Relaxed crystal structures

Ta2O5 (P-1), relaxed in r2SCAN:
{"group": "P-1", "cell": {"a": 3.821, "b": 5.355, "c": 5.592, "alpha": 113.27, "beta": 102.76, "gamma": 102.11}, "sites": [["Ta", "2i", 0.2947, 0.3982, 0.1954], ["O", "1a", 0, 0, 0], ["O", "2i", 0.2363, 0.5453, 0.9034], ["O", "2i", 0.3889, 0.7065, 0.5444]]}
